Relaxed structures: Fm-3m Cu(100) on I4mm Pb2ZrTiO6(110) [perovskite (100)]

5 cells of Cu(100) on 1 of Pb2ZrTiO6(110), with [031] along [1-11]; the film is strained by +3.8% and +0.7% in the plane and −3.3% along its normal. The learned potential PET-MAD placed the film on the substrate, for up to three pairs of terminations. DFT then relaxed up to 6 Å on each side of the interface, with the rest of the substrate held and the rest of the film rigid, and the same atoms of each slab alone.

The strained slab of Fm-3m Cu(100) alone (Cu35), relaxed in r2SCAN+rVV10:
35
Lattice="5.7721 0 0 -0.1768 5.7694 0 0 0 24" pbc="T T F"
Cu 2.305 0.008 6.893
Cu 4.579 1.161 6.893
Cu 1.079 2.314 6.893
Cu 3.353 3.468 6.893
Cu 5.627 4.623 6.893
Cu 0.556 0.584 8.56
Cu 2.829 1.738 8.56
Cu 5.102 2.892 8.559
Cu 1.604 4.046 8.559
Cu 3.878 5.199 8.559
Cu 2.305 0.007 10.283
Cu 4.579 1.161 10.283
Cu 1.08 2.315 10.283
Cu 3.353 3.469 10.284
Cu 5.627 4.622 10.284
Cu 0.556 0.584 12.001
Cu 2.83 1.738 12.001
Cu 5.103 2.892 12.001
Cu 1.605 4.045 12.001
Cu 3.878 5.199 12.001
Cu 2.305 0.007 13.694
Cu 4.579 1.161 13.694
Cu 1.08 2.315 13.694
Cu 3.354 3.469 13.694
Cu 5.627 4.623 13.694
Cu 0.554 0.583 15.421
Cu 2.828 1.737 15.421
Cu 5.101 2.891 15.421
Cu 1.603 4.045 15.421
Cu 3.876 5.199 15.421
Cu 2.303 0.007 17.082
Cu 4.576 1.161 17.082
Cu 1.078 2.314 17.082
Cu 3.351 3.468 17.082
Cu 5.625 4.622 17.082

The interface (Cu35O30Pb10Ti5Zr5), relaxed in r2SCAN+rVV10:
85
Lattice="5.7721 0 0 -0.1768 5.7694 0 0 0 44.8" pbc="T T F"
O 0.216 2.483 7.195
O 3.113 5.479 7.202
O 3.178 2.519 7.281
Zr 1.514 4.131 7.278
O 0.097 5.491 7.259
Ti 4.5 1.241 7.378
Pb 4.305 4.229 9.046
Pb 1.519 1.359 9.071
O 4.66 1.079 9.173
O 1.671 3.965 9.226
O 0.354 2.541 11.243
O 3.076 2.59 11.206
Ti 1.515 4.126 11.246
O 3.079 5.32 11.239
O 0.221 5.396 11.229
Zr 4.483 1.246 11.254
Pb 1.448 1.395 13.229
O 1.716 3.934 13.171
Pb 4.246 4.279 13.229
O 4.691 1.049 13.288
Ti 4.495 1.239 15.239
O 0.276 2.449 15.239
O 3.178 2.515 15.239
Zr 1.508 4.136 15.239
O 3.156 5.418 15.239
O 0.105 5.496 15.239
O 4.691 1.049 17.189
Pb 1.448 1.395 17.248
Pb 4.246 4.279 17.248
O 1.716 3.934 17.307
Zr 4.482 1.251 19.257
O 0.358 2.534 19.257
O 3.08 2.611 19.257
Ti 1.52 4.124 19.257
O 3.074 5.334 19.257
O 0.204 5.4 19.257
Pb 1.442 1.382 21.226
O 1.74 3.996 21.202
Pb 4.261 4.29 21.213
O 4.668 0.956 21.316
O 0.272 2.451 22.999
Ti 4.493 1.235 23.3
O 3.184 2.555 23.251
Zr 1.579 4.081 23.287
O 0.089 5.459 23.405
O 3.11 5.486 23.367
Pb 1.427 1.24 25.111
Pb 4.617 3.993 25.121
O 4.843 1.508 25.201
O 1.292 3.613 25.316
Cu 4.705 1.847 27.272
Cu 1.325 3.285 27.318
Cu 2.457 0.781 27.579
Cu 3.58 4.355 27.59
Cu 0.04 5.456 27.589
Cu 0.722 1.495 29.127
Cu 3.021 2.567 29.128
Cu 5.313 3.644 29.133
Cu 4.247 0.313 29.209
Cu 1.788 4.838 29.219
Cu 2.478 0.849 30.89
Cu 4.762 2.003 30.91
Cu 1.276 3.137 30.907
Cu 3.56 4.294 30.887
Cu 0.041 5.458 30.877
Cu 4.243 0.264 32.619
Cu 0.744 1.418 32.619
Cu 3.018 2.571 32.619
Cu 5.291 3.725 32.619
Cu 1.793 4.879 32.619
Cu 2.494 0.841 34.312
Cu 4.767 1.995 34.312
Cu 1.269 3.149 34.312
Cu 3.542 4.303 34.312
Cu 0.043 5.456 34.312
Cu 4.241 0.263 36.039
Cu 0.743 1.417 36.039
Cu 3.016 2.571 36.039
Cu 5.29 3.725 36.039
Cu 1.791 4.879 36.039
Cu 2.491 0.84 37.7
Cu 4.765 1.994 37.7
Cu 1.266 3.148 37.7
Cu 3.54 4.302 37.7
Cu 0.041 5.456 37.7
